Relaxed surfaces of Hg2ZnTe3 (Cc)

Miller indices refer to the conventional cell with roughly a = 7.9 Å, b = 13.8 Å, c = 7.9 Å, beta = 109.3°. A slab's termination, or an adsorbate's site, needn't be the most stable one. Unless it was free, the lattice is the bulk crystal's, which may come from another functional.

A (010) slab with Hg2Te2 beyond the crystal's formula (10 Hg, 14 Te and 4 Zn atoms), relaxed in r2SCAN+rVV10:
28
Lattice="7.7853 0 0 2.568 7.3544 0 0 0 28.0768" pbc="T T F"
Te 1.238 0.882 6.871
Te 6.297 4.491 7.168
Hg 8.766 3.451 7.873
Hg 6.152 7.163 7.863
Hg 0.136 0.085 9.308
Zn 5.259 3.738 9.446
Te 5.278 1.093 9.607
Te 2.741 4.605 9.667
Te 6.6 4.561 11.619
Te 1.311 1.08 11.745
Zn 1.338 3.723 11.743
Hg 3.926 0.024 11.875
Te 2.573 4.616 13.874
Hg 5.264 3.758 13.978
Hg 0.087 0.081 14.098
Te 5.181 0.939 14.203
Hg 1.318 3.702 16.201
Zn 3.946 0.046 16.333
Te 6.488 4.757 16.332
Te 1.424 0.884 16.458
Te 5.349 0.928 18.41
Te 2.67 4.77 18.47
Zn 0.082 0.061 18.631
Hg 5.313 3.762 18.769
Hg 8.761 3.485 20.214
Hg 6.157 7.128 20.204
Te 1.121 0.813 20.909
Te 6.414 4.559 21.206

A (010) slab with Hg6Te4 beyond the crystal's formula (22 Hg, 28 Te and 8 Zn atoms), relaxed in r2SCAN+rVV10:
58
Lattice="7.7899 0 0 2.6569 14.7002 0 0 0 32.2755" pbc="T T F"
Hg 6.936 6.187 7.97
Te 2.57 6.405 8.972
Te 7.764 13.744 8.978
Te 7.623 2.803 9.268
Te 5.081 10.135 9.271
Hg 2.31 3.831 9.942
Hg 5.001 7.429 9.885
Hg 7.449 0.122 9.982
Hg 7.548 11.17 9.963
Hg 1.409 7.152 11.397
Hg 6.652 14.514 11.423
Zn 4.019 10.862 11.541
Zn 6.569 3.543 11.55
Te 4.077 2.648 11.681
Te 9.314 9.983 11.697
Te 6.553 6.191 11.839
Te 3.994 13.533 11.766
Te 7.787 2.526 13.715
Te 5.231 9.887 13.728
Te 2.753 6.39 13.842
Te 7.987 13.734 13.85
Zn 2.706 14.568 13.843
Hg 2.615 3.576 13.944
Zn 5.252 7.237 13.894
Hg 7.858 10.916 13.963
Te 6.512 6.356 16.012
Te 3.948 13.706 15.983
Hg 6.586 3.533 16.068
Hg 4.028 10.885 16.083
Hg 1.412 7.208 16.198
Hg 6.635 14.56 16.206
Te 3.896 2.682 16.265
Te 9.131 10.03 16.295
Hg 5.244 7.229 18.349
Hg 2.661 14.609 18.299
Te 7.927 2.719 18.43
Zn 2.638 3.562 18.386
Te 5.378 10.051 18.433
Zn 7.885 10.889 18.433
Te 2.611 6.211 18.558
Te 7.838 13.548 18.555
Te 3.94 2.515 20.438
Te 9.171 9.855 20.513
Te 6.699 6.305 20.61
Te 4.123 13.671 20.566
Zn 1.405 7.184 20.747
Zn 6.614 14.567 20.716
Hg 6.588 3.47 20.88
Hg 4.04 10.84 20.854
Hg 7.493 0.148 22.31
Hg 4.929 7.498 22.338
Hg 7.49 11.146 22.292
Hg 2.391 3.753 22.396
Te 2.463 6.456 23.019
Te 7.671 13.829 22.997
Te 7.752 2.716 23.301
Te 5.148 10.078 23.304
Hg 4.329 2.51 24.305

A (010) slab with Hg4Te6 beyond the crystal's formula (20 Hg, 30 Te and 8 Zn atoms), relaxed in r2SCAN+rVV10:
58
Lattice="7.7899 0 0 2.6569 14.7002 0 0 0 32.5658" pbc="T T F"
Te 2.177 3.46 7.824
Te 6.272 6.459 9.099
Te 3.732 13.813 9.069
Hg 7.842 4.233 9.328
Te 8.88 10.299 9.427
Te 3.95 2.821 9.817
Hg 8.621 7.65 10.07
Hg 3.608 11.262 10.127
Hg 3.364 0.114 10.174
Hg 10.408 14.642 11.502
Hg 5.193 6.961 11.601
Zn 7.766 10.93 11.713
Te 7.754 2.755 11.776
Te 5.317 9.921 11.787
Zn 2.471 3.499 11.931
Te 2.46 6.211 11.867
Te 7.776 13.584 11.952
Te 9.024 9.937 13.864
Te 3.977 13.768 13.904
Te 3.798 2.56 14
Te 6.535 6.462 14.038
Zn 9.057 7.289 13.961
Hg 3.891 10.938 14.009
Zn 6.484 14.597 14.034
Hg 6.408 3.668 14.118
Te 2.472 6.425 16.132
Hg 7.819 10.867 16.236
Te 7.708 13.704 16.167
Hg 10.385 14.568 16.212
Hg 2.496 3.617 16.286
Te 7.642 2.693 16.445
Hg 5.151 7.267 16.401
Te 5.105 10.083 16.395
Hg 9.062 7.281 18.531
Zn 3.871 10.936 18.539
Hg 6.461 14.677 18.484
Te 3.926 2.776 18.582
Zn 6.449 3.604 18.604
Te 9.15 10.104 18.608
Te 3.842 13.595 18.571
Te 6.413 6.255 18.703
Te 5.16 9.903 20.607
Zn 10.302 14.531 20.641
Te 7.634 2.542 20.715
Te 2.699 6.243 20.752
Te 7.803 13.774 20.822
Zn 5.15 7.248 20.851
Hg 2.572 3.289 21.014
Hg 7.804 10.949 21.018
Hg 8.783 7.581 22.415
Hg 3.41 11.144 22.387
Hg 6.005 3.981 22.512
Te 4.008 13.848 22.745
Te 6.265 6.632 23.141
Hg 5.245 0.564 23.262
Te 3.667 2.784 23.506
Te 8.904 10.135 23.467
Te 10.043 14.504 24.748

A (010) slab (8 Hg, 12 Te and 4 Zn atoms), relaxed in r2SCAN+rVV10:
24
Lattice="7.7853 0 0 2.568 7.3544 0 0 0 25.7964" pbc="T T F"
Te 5.313 0.869 6.915
Te 2.533 4.718 6.995
Hg 4.879 3.464 7.832
Zn 10.064 7.16 7.827
Hg 3.986 0.064 9.226
Hg 1.395 3.774 9.36
Te 1.31 0.935 9.489
Te 6.502 4.639 9.751
Te 5.228 1.094 11.646
Te 2.719 4.556 11.801
Hg 0.045 0.025 11.919
Zn 5.243 3.723 11.913
Hg 3.938 0.025 13.878
Zn 1.351 3.723 13.883
Te 6.612 4.556 13.995
Te 1.335 1.094 14.15
Te 2.61 4.639 16.046
Te 5.203 0.935 16.308
Hg 5.287 3.774 16.436
Hg 0.093 0.064 16.57
Hg 8.772 3.464 17.965
Zn 6.171 7.16 17.97
Te 6.426 4.718 18.802
Te 1.42 0.869 18.881

A (010) slab with TeZn beyond the crystal's formula (6 Hg, 10 Te and 4 Zn atoms), relaxed in r2SCAN+rVV10:
20
Lattice="7.7853 0 0 2.568 7.3544 0 0 0 23.322" pbc="T T F"
Te 5.149 1.039 6.886
Te 2.636 4.479 7.107
Hg 10.045 7.153 7.738
Zn 4.929 3.459 7.757
Hg 4.047 0.131 9.3
Zn 1.399 3.742 9.299
Te 6.669 4.62 9.26
Te 1.389 1.112 9.499
Hg 5.256 3.754 11.546
Te 2.566 4.611 11.536
Hg 0.079 0.077 11.776
Te 5.174 0.934 11.786
Te 6.566 4.789 13.823
Zn 4.007 0.064 14.023
Hg 1.438 3.808 14.022
Te 1.492 0.943 14.062
Hg 4.869 3.475 15.584
Zn 10.105 7.136 15.565
Te 5.245 0.801 16.215
Te 2.54 4.716 16.436
